Relaxed surfaces of Ti3Ni13 (P4/mmm)

Miller indices refer to the conventional cell with roughly a = 3.5 Å, c = 14.1 Å. A slab's termination, or an adsorbate's site, needn't be the most stable one. Unless it was free, the lattice is the bulk crystal's, which may come from another functional.

A (114) slab (65 Ni and 15 Ti atoms, net moment 11.4 μB), relaxed in PBEsol:
80
Lattice="5.0012 0 0 0 17.3103 0 0 0 22.9511" pbc="T T F"
Ni 1.265 0.652 7.431
Ni 3.736 0.652 7.431
Ti 0 2.823 7.4
Ni 2.501 2.829 7.423
Ni 1.243 5.024 7.398
Ni 3.758 5.024 7.398
Ni 0 7.202 7.393
Ti 2.501 7.201 7.388
Ni 1.259 9.402 7.395
Ni 3.742 9.402 7.395
Ti 0 11.595 7.414
Ni 2.501 11.582 7.406
Ni 1.267 13.763 7.538
Ni 3.734 13.763 7.538
Ni 0 15.851 7.511
Ni 2.501 15.859 7.485
Ti 0 5.764 9.339
Ti 2.501 10.128 9.347
Ni 0 1.417 9.43
Ti 2.501 1.391 9.39
Ni 1.244 3.581 9.431
Ni 3.758 3.581 9.431
Ni 2.501 5.77 9.423
Ni 1.257 7.935 9.41
Ni 3.745 7.935 9.41
Ni 0 10.12 9.418
Ni 1.241 12.287 9.462
Ni 3.76 12.287 9.462
Ni 0 14.408 9.471
Ni 2.501 14.42 9.513
Ni 1.252 16.533 9.476
Ni 3.749 16.533 9.476
Ni 1.248 2.146 11.487
Ni 3.753 2.146 11.487
Ni 0 4.32 11.476
Ti 2.501 4.32 11.476
Ni 1.248 6.495 11.465
Ni 3.753 6.495 11.465
Ti 0 8.687 11.472
Ni 2.501 8.671 11.45
Ni 1.253 10.852 11.46
Ni 3.748 10.852 11.46
Ni 0 12.976 11.476
Ni 2.501 12.976 11.476
Ni 1.253 15.099 11.491
Ni 3.748 15.099 11.491
Ti 0 17.265 11.479
Ni 2.501 17.28 11.501
Ni 2.501 11.531 13.438
Ni 1.257 0.706 13.541
Ni 3.745 0.706 13.541
Ni 2.501 2.871 13.528
Ni 1.244 5.06 13.52
Ni 3.758 5.06 13.52
Ni 0 7.224 13.521
Ni 1.252 9.418 13.475
Ni 3.749 9.418 13.475
Ni 0 11.543 13.48
Ni 1.241 13.664 13.489
Ni 3.76 13.664 13.489
Ni 0 15.831 13.533
Ti 0 2.877 13.612
Ti 2.501 7.25 13.561
Ti 2.501 15.823 13.604
Ni 0 10.1 15.44
Ni 1.267 12.188 15.413
Ni 3.734 12.188 15.413
Ni 2.501 5.812 15.528
Ni 1.265 7.989 15.52
Ni 3.736 7.989 15.52
Ni 2.501 10.092 15.467
Ti 0 14.356 15.537
Ni 2.501 14.369 15.545
Ni 0 1.439 15.558
Ti 2.501 1.44 15.563
Ni 1.243 3.617 15.553
Ni 3.758 3.617 15.553
Ti 0 5.817 15.551
Ni 1.259 16.549 15.557
Ni 3.742 16.549 15.557

A (001) slab (13 Ni and 3 Ti atoms, net moment 1.8 μB), relaxed in PBEsol with the first 8 atoms held:
16
Lattice="3.5364 0 0 0 3.5364 0 0 0 27.114" pbc="T T F"
Ti 0 0 10.806
Ni 1.768 1.768 10.853
Ni 1.768 0 12.634
Ni 0 1.768 12.634
Ti 0 0 14.414
Ni 1.768 1.768 14.414
Ni 1.768 0 16.194
Ni 0 1.768 16.194
Ni 0 0 7.381
Ni 1.768 1.768 7.409
Ni 1.768 0 9.051
Ni 0 1.768 9.051
Ti 0 0 18.05
Ni 1.768 1.768 18
Ni 1.768 0 19.712
Ni 0 1.768 19.712

A (113) slab (65 Ni and 15 Ti atoms, net moment 11.5 μB), relaxed in PBEsol with the first 30 atoms held:
80
Lattice="5.0012 0 0 2.5006 15.9961 0 0 0 25.4422" pbc="T T F"
Ni 2.501 6.239 10.663
Ti 5.001 6.239 10.663
Ni 1.25 4.08 10.932
Ni 3.751 4.08 10.932
Ti 2.501 1.88 11.179
Ni 5.001 1.922 11.202
Ni 3.751 15.751 11.467
Ni 6.251 15.751 11.467
Ni 2.501 13.651 11.767
Ni 5.001 13.651 11.767
Ni 3.751 11.551 12.068
Ni 6.251 11.551 12.068
Ni 2.501 9.384 12.333
Ti 5.001 9.425 12.355
Ni 1.25 7.225 12.602
Ni 3.751 7.225 12.602
Ti 2.501 5.066 12.871
Ni 5.001 5.066 12.871
Ni 1.25 2.907 13.141
Ni 3.751 2.907 13.141
Ni 2.501 0.749 13.41
Ti 5.001 0.707 13.388
Ni 3.751 14.578 13.675
Ni 6.251 14.578 13.675
Ni 2.501 12.478 13.976
Ni 5.001 12.478 13.976
Ni 3.751 10.378 14.276
Ni 6.251 10.378 14.276
Ni 5.001 8.211 14.541
Ti 2.501 8.253 14.563
Ni 2.501 15.894 7.491
Ni 5.001 15.891 7.514
Ni 3.735 13.861 7.765
Ni 6.267 13.861 7.765
Ni 2.501 11.712 7.93
Ti 5.001 11.72 7.932
Ni 3.742 9.568 8.217
Ni 6.26 9.568 8.217
Ti 2.501 7.404 8.469
Ni 5.001 7.399 8.509
Ni 1.234 5.262 8.766
Ni 3.767 5.262 8.766
Ni 2.501 3.096 9.043
Ti 5.001 3.07 8.979
Ni 1.244 0.964 9.245
Ni 3.757 0.964 9.245
Ni 2.501 14.816 9.619
Ni 5.001 14.797 9.588
Ni 3.76 12.688 9.882
Ni 6.242 12.688 9.882
Ni 5.001 10.547 10.129
Ti 2.501 10.551 10.068
Ni 3.743 8.389 10.4
Ni 6.259 8.389 10.4
Ni 1.244 6.06 14.81
Ni 3.757 6.06 14.81
Ni 2.501 3.886 15.078
Ti 5.001 3.904 15.165
Ni 1.256 1.739 15.345
Ni 3.745 1.739 15.345
Ni 2.501 15.571 15.612
Ti 5.001 15.567 15.668
Ni 3.742 13.406 15.847
Ni 6.26 13.406 15.847
Ni 5.001 11.277 16.136
Ni 2.501 11.262 16.221
Ni 3.741 9.188 16.466
Ni 6.261 9.188 16.466
Ni 2.501 7.043 16.703
Ti 5.001 7.05 16.739
Ni 1.245 4.874 17.001
Ni 3.756 4.874 17.001
Ti 2.501 2.722 17.269
Ni 5.001 2.719 17.262
Ni 1.262 0.551 17.523
Ni 3.739 0.551 17.523
Ti 2.501 14.378 17.787
Ni 5.001 14.414 17.808
Ni 3.758 12.294 17.935
Ni 6.244 12.294 17.935
